Relaxed structures: R-3m CaCN2(11-20) on Cc Ga2Se3(010)

4 cells of CaCN2(11-20) on 3 of Ga2Se3(010), with [1-10-1] along [10-1]; the film is strained by +1.8% and −1.2% in the plane and −1.0% along its normal. The learned potential PET-MAD placed the film on the substrate, for up to three pairs of terminations. DFT then relaxed up to 6 Å on each side of the interface, with the rest of the substrate held and the rest of the film rigid, and the same atoms of each slab alone.

The interface (40 C, 40 Ca, 48 Ga, 80 N and 72 Se atoms), relaxed in r2SCAN+rVV10:
280
Lattice="-8.7997 6.3271 0 -11.1735 -6.3271 0 0 0 53.76" pbc="T T F"
Se -15.631 -0.99 6.692
Se -8.973 -0.99 6.692
Se -2.316 -0.99 6.692
Se -11.057 -4.035 6.844
Se -13.199 2.292 6.844
Se -6.541 2.292 6.844
Ga -13.683 0.073 7.299
Ga -7.025 0.074 7.299
Ga -0.367 0.073 7.299
Se -7.882 -4.092 8.677
Se -10.024 2.235 8.677
Se -3.367 2.235 8.677
Ga -12.229 -3.347 8.78
Ga -16.551 -0.249 8.76
Ga -9.893 -0.25 8.76
Ga -3.235 -0.25 8.76
Ga -14.371 2.98 8.78
Ga -7.713 2.98 8.78
Se -12.258 -0.918 8.965
Se -5.601 -0.918 8.965
Se -7.743 5.409 8.965
Ga -15.561 -3.163 10.703
Ga -8.903 -3.163 10.703
Ga -11.045 3.164 10.703
Se -11.131 -4.215 10.793
Se -15.486 -0.834 10.776
Se -8.828 -0.834 10.776
Se -2.171 -0.834 10.776
Se -13.273 2.112 10.793
Se -6.615 2.112 10.793
Se -7.808 -4.217 12.637
Se -9.95 2.11 12.637
Se -3.293 2.11 12.637
Ga -12.251 -3.162 12.701
Ga -5.594 -3.162 12.701
Se -18.781 -0.83 12.657
Se -12.123 -0.83 12.657
Se -5.466 -0.83 12.657
Ga -7.736 3.166 12.701
Se -15.621 -0.901 14.519
Se -8.963 -0.901 14.519
Se -2.306 -0.901 14.519
Ga -13.278 -0.193 14.594
Ga -6.62 -0.192 14.594
Ga -8.762 6.135 14.594
Se -11.221 -4.064 14.741
Ga -8.878 -3.356 14.666
Se -13.363 2.263 14.741
Se -6.705 2.263 14.741
Ga -11.02 2.971 14.666
Ga -4.362 2.971 14.666
Se -14.381 -3.994 16.603
Se -7.724 -3.994 16.603
Se -12.208 -1.053 16.623
Se -5.551 -1.053 16.623
Ga -16.651 0.002 16.559
Ga -9.994 0.002 16.559
Ga -3.336 0.002 16.559
Se -9.865 2.333 16.603
Se -7.692 5.274 16.623
Se -11.052 -3.994 18.489
Se -15.537 -1.053 18.469
Se -8.879 -1.053 18.469
Se -2.222 -1.053 18.469
Ga -13.322 0.002 18.534
Ga -6.665 0.002 18.534
Ga -0.007 0.002 18.534
Se -13.194 2.333 18.489
Se -6.537 2.333 18.489
Se -7.892 -4.064 20.351
Ga -12.207 -3.356 20.427
Se -10.034 2.263 20.351
Se -3.377 2.263 20.351
Ga -14.349 2.971 20.427
Ga -7.691 2.971 20.427
Ga -16.607 -0.193 20.498
Ga -9.949 -0.193 20.498
Ga -3.291 -0.192 20.498
Se -12.292 -0.901 20.574
Se -5.635 -0.901 20.574
Se -7.776 5.426 20.574
Ga -8.923 -3.162 22.391
Se -15.452 -0.83 22.436
Se -8.794 -0.83 22.436
Se -2.137 -0.83 22.436
Ga -11.065 3.165 22.391
Ga -4.407 3.166 22.391
Se -11.137 -4.217 22.456
Se -13.279 2.11 22.456
Se -6.621 2.11 22.456
Se -12.21 -0.853 24.2
Se -5.42 -0.804 24.198
Se -7.783 -4.245 24.256
Ga -5.574 -3.118 24.343
Se -9.955 2.174 24.341
Ga -12.269 -3.18 24.382
Se -18.714 -0.838 24.438
Ga -7.717 3.176 24.378
Se -3.344 2.164 24.451
Se -8.848 -0.905 25.828
Ga -8.969 -3.317 26.158
Ga -13.287 -0.179 26.165
Ga -6.475 -0.207 26.197
Se -13.331 2.264 26.338
Ga -11.032 3.171 26.328
Se -11.244 -4.095 26.4
Se -15.657 -0.806 26.419
Ga -8.759 6.013 26.379
Se -6.709 2.23 26.453
Ga -4.421 3.073 26.486
Se -2.26 -0.825 26.594
Ga -10.283 0.013 27.429
Se -7.79 -3.718 28.12
Se -5.507 -1.318 28.067
Se -12.259 -0.88 28.192
Se -9.825 2.151 28.198
Ga -16.759 0.278 28.376
Se -18.958 -0.645 28.613
Se -3.711 2.525 28.759
Ga -4.383 0.284 29.326
N -16.014 0.047 30.221
N -2.93 -0.438 30.397
Ca -12.44 -4.931 30.509
Ca -11.558 1.313 30.634
Ca -5.907 4.234 30.603
C -11.284 4.738 30.646
Ca -6.981 -1.906 30.654
N -11.319 -2.964 30.767
N -5.742 0.359 30.781
C -16.285 1.134 30.798
C -6.513 1.342 30.796
N -7.246 2.292 30.805
C -11.849 -1.885 31.016
N -10.825 3.683 30.989
N -12.362 -0.801 31.248
N -7.718 -4.14 31.324
N -8.575 -1.21 32.312
C -9.24 -0.173 32.343
N -11.084 -5.564 32.427
C -14.803 -3.402 32.393
N -15.538 -2.414 32.42
C -19.213 -0.264 32.389
Ca -14.277 -0.289 32.42
N -9.903 0.859 32.376
N -13.12 1.873 32.41
N -2.906 1.936 32.359
C -13.671 2.967 32.44
Ca -8.847 3.045 32.39
N -7.377 5.03 32.352
Ca -9.774 -3.426 32.458
N -5.425 -2.263 32.454
Ca -4.222 -0.151 32.549
N -11.378 -2.806 34.236
N -15.853 0.308 34.22
Ca -11.503 1.33 34.244
C -6.535 1.413 34.243
N -7.211 2.436 34.221
Ca -12.624 -4.911 34.252
Ca -17.077 -1.807 34.255
C -12.067 -1.789 34.287
Ca -7.077 -1.758 34.263
N -12.754 -0.775 34.343
N -2.689 -0.7 34.301
N -5.854 0.388 34.267
C -16.459 1.374 34.298
N -10.303 3.479 34.305
C -10.898 4.55 34.304
N -8.267 -3.89 34.374
N -11.06 -5.433 36.078
C -14.875 -3.345 36.075
Ca -9.887 -3.345 36.076
N -15.46 -2.269 36.078
N -5.474 -2.269 36.078
N -8.708 -1.26 36.075
C -19.275 -0.182 36.075
Ca -14.287 -0.182 36.076
C -9.288 -0.182 36.075
Ca -4.3 -0.182 36.076
N -9.874 0.894 36.078
N -13.108 1.903 36.075
N -3.121 1.903 36.075
C -13.688 2.982 36.075
Ca -8.7 2.982 36.076
N -7.521 5.067 36.075
Ca -12.681 -4.927 37.891
N -8.267 -3.851 37.892
N -11.501 -2.842 37.89
Ca -17.08 -1.764 37.891
C -12.082 -1.764 37.89
Ca -7.094 -1.764 37.891
N -12.667 -0.688 37.892
N -2.68 -0.688 37.892
N -15.901 0.321 37.89
N -5.915 0.321 37.89
C -16.482 1.4 37.89
Ca -11.494 1.4 37.891
C -6.495 1.4 37.89
N -7.08 2.476 37.892
N -10.315 3.485 37.89
C -10.895 4.564 37.89
N -11.06 -5.433 39.707
C -14.875 -3.345 39.704
Ca -9.887 -3.345 39.705
N -15.46 -2.269 39.707
N -5.474 -2.269 39.707
N -8.708 -1.26 39.705
C -19.275 -0.182 39.704
Ca -14.287 -0.182 39.705
C -9.288 -0.182 39.704
Ca -4.3 -0.182 39.705
N -9.874 0.894 39.707
N -13.108 1.903 39.705
N -3.121 1.903 39.705
C -13.688 2.982 39.704
Ca -8.7 2.982 39.705
N -7.521 5.067 39.705
Ca -12.681 -4.927 41.52
N -8.267 -3.851 41.522
N -11.501 -2.842 41.519
Ca -17.08 -1.764 41.52
C -12.082 -1.764 41.519
Ca -7.094 -1.764 41.52
N -12.667 -0.688 41.522
N -2.68 -0.688 41.522
N -15.901 0.321 41.519
N -5.915 0.321 41.519
C -16.482 1.4 41.519
Ca -11.494 1.4 41.52
C -6.495 1.4 41.519
N -7.08 2.476 41.522
N -10.315 3.485 41.519
C -10.895 4.564 41.519
Ca -9.886 -3.347 43.305
Ca -14.286 -0.184 43.305
Ca -4.299 -0.184 43.305
Ca -8.699 2.98 43.305
N -11.131 -5.468 43.376
C -14.881 -3.346 43.377
N -15.531 -2.305 43.376
N -5.545 -2.305 43.376
N -8.644 -1.224 43.372
C -19.281 -0.183 43.377
C -9.294 -0.183 43.377
N -9.944 0.859 43.376
N -13.044 1.939 43.372
N -3.057 1.939 43.372
C -13.694 2.981 43.377
N -7.457 5.103 43.372
N -11.449 -2.806 45.144
C -12.089 -1.764 45.138
N -15.849 0.357 45.144
N -5.862 0.357 45.144
C -16.489 1.399 45.138
C -6.502 1.399 45.138
N -10.262 3.521 45.144
C -10.902 4.563 45.138
N -8.328 -3.885 45.15
N -12.728 -0.721 45.15
N -2.742 -0.721 45.15
N -7.142 2.442 45.15
Ca -12.683 -4.928 45.287
Ca -17.083 -1.764 45.287
Ca -7.096 -1.764 45.287
Ca -11.496 1.4 45.287
Ca -9.892 -3.345 46.831
Ca -14.292 -0.182 46.831
Ca -4.305 -0.182 46.831
Ca -8.705 2.982 46.831
N -10.965 -5.384 46.978
C -14.879 -3.347 46.997
N -15.365 -2.22 46.978
N -5.379 -2.22 46.978
N -8.811 -1.313 46.985
C -19.279 -0.184 46.997
C -9.292 -0.184 46.997
N -9.778 0.943 46.978
N -13.211 1.851 46.985
N -3.224 1.851 46.985
C -13.692 2.98 46.997
N -7.624 5.014 46.985

The strained slab of R-3m CaCN2(11-20) alone (40 C, 40 Ca and 80 N atoms), relaxed in r2SCAN+rVV10:
160
Lattice="-8.7997 6.3271 0 -11.1735 -6.3271 0 0 0 30.24" pbc="T T F"
N -8.165 -3.796 6.996
N -11.614 -2.897 6.994
C -12.09 -1.765 6.989
N -12.565 -0.633 6.996
N -2.578 -0.632 6.996
N -16.014 0.266 6.994
N -6.028 0.266 6.994
C -16.49 1.399 6.989
C -6.503 1.399 6.989
N -6.978 2.531 6.996
N -10.427 3.43 6.994
C -10.903 4.562 6.989
Ca -12.684 -4.928 7.097
Ca -17.083 -1.765 7.097
Ca -7.097 -1.765 7.097
Ca -11.497 1.399 7.097
Ca -9.89 -3.346 8.662
Ca -14.29 -0.183 8.662
Ca -4.303 -0.183 8.662
Ca -8.703 2.981 8.662
N -11.128 -5.469 8.776
C -14.882 -3.347 8.78
N -15.528 -2.305 8.776
N -5.541 -2.305 8.776
N -8.65 -1.225 8.779
C -19.282 -0.183 8.78
C -9.296 -0.183 8.78
N -9.941 0.859 8.776
N -13.05 1.938 8.779
N -3.063 1.938 8.779
C -13.695 2.98 8.78
N -7.463 5.102 8.779
Ca -12.681 -4.931 10.617
N -8.338 -3.885 10.566
N -11.441 -2.81 10.566
Ca -17.081 -1.767 10.617
C -12.09 -1.766 10.565
Ca -7.094 -1.767 10.617
N -12.738 -0.721 10.566
N -2.751 -0.721 10.566
N -15.841 0.353 10.566
N -5.854 0.353 10.567
C -16.489 1.398 10.565
Ca -11.494 1.396 10.617
C -6.503 1.398 10.565
N -7.151 2.442 10.566
N -10.254 3.517 10.567
C -10.903 4.561 10.565
N -11.063 -5.433 12.399
C -14.877 -3.346 12.396
Ca -9.889 -3.346 12.398
N -15.463 -2.27 12.399
N -5.476 -2.27 12.399
N -8.71 -1.261 12.397
C -19.277 -0.182 12.396
Ca -14.289 -0.182 12.398
C -9.291 -0.182 12.396
Ca -4.303 -0.182 12.398
N -9.876 0.894 12.399
N -13.11 1.903 12.397
N -3.124 1.903 12.397
C -13.69 2.981 12.396
Ca -8.703 2.981 12.398
N -7.523 5.066 12.397
Ca -12.683 -4.928 14.212
N -8.269 -3.852 14.214
N -11.504 -2.843 14.212
Ca -17.083 -1.764 14.212
C -12.084 -1.764 14.211
Ca -7.096 -1.764 14.212
N -12.669 -0.688 14.214
N -2.683 -0.688 14.214
N -15.904 0.321 14.212
N -5.917 0.321 14.212
C -16.484 1.4 14.211
Ca -11.496 1.399 14.212
C -6.497 1.4 14.211
N -7.082 2.476 14.214
N -10.317 3.485 14.212
C -10.897 4.563 14.211
N -11.063 -5.433 16.029
C -14.877 -3.346 16.026
Ca -9.889 -3.346 16.027
N -15.463 -2.27 16.029
N -5.476 -2.27 16.029
N -8.71 -1.261 16.026
C -19.277 -0.182 16.026
Ca -14.289 -0.182 16.027
C -9.291 -0.182 16.026
Ca -4.303 -0.182 16.027
N -9.876 0.894 16.029
N -13.11 1.903 16.026
N -3.124 1.903 16.026
C -13.69 2.981 16.026
Ca -8.703 2.981 16.027
N -7.523 5.066 16.026
Ca -12.683 -4.928 17.842
N -8.269 -3.852 17.844
N -11.504 -2.843 17.841
Ca -17.083 -1.764 17.842
C -12.084 -1.764 17.841
Ca -7.096 -1.764 17.842
N -12.669 -0.688 17.844
N -2.683 -0.688 17.844
N -15.904 0.321 17.841
N -5.917 0.321 17.841
C -16.484 1.4 17.841
Ca -11.496 1.399 17.842
C -6.497 1.4 17.841
N -7.082 2.476 17.844
N -10.317 3.485 17.841
C -10.897 4.563 17.841
Ca -9.888 -3.348 19.626
Ca -14.288 -0.184 19.626
Ca -4.302 -0.184 19.626
Ca -8.701 2.979 19.626
N -11.134 -5.469 19.698
C -14.884 -3.347 19.698
N -15.534 -2.305 19.698
N -5.547 -2.305 19.698
N -8.646 -1.225 19.694
C -19.283 -0.183 19.698
C -9.297 -0.183 19.698
N -9.947 0.858 19.698
N -13.046 1.939 19.694
N -3.059 1.939 19.694
C -13.697 2.98 19.698
N -7.459 5.103 19.694
N -8.331 -3.885 21.472
N -11.451 -2.807 21.466
C -12.092 -1.765 21.459
N -12.731 -0.722 21.472
N -2.744 -0.722 21.472
N -15.851 0.357 21.466
N -5.865 0.357 21.466
C -16.491 1.399 21.459
C -6.505 1.399 21.459
N -7.144 2.442 21.472
N -10.264 3.52 21.466
C -10.905 4.563 21.459
Ca -12.686 -4.928 21.608
Ca -17.085 -1.764 21.608
Ca -7.099 -1.764 21.608
Ca -11.499 1.399 21.608
Ca -9.894 -3.346 23.153
Ca -14.294 -0.182 23.153
Ca -4.307 -0.182 23.153
Ca -8.707 2.981 23.153
N -10.968 -5.384 23.3
C -14.881 -3.348 23.318
N -15.367 -2.221 23.3
N -5.381 -2.221 23.3
N -8.813 -1.313 23.307
C -19.281 -0.184 23.318
C -9.295 -0.184 23.318
N -9.781 0.943 23.3
N -13.213 1.85 23.307
N -3.226 1.85 23.307
C -13.694 2.979 23.318
N -7.626 5.014 23.307
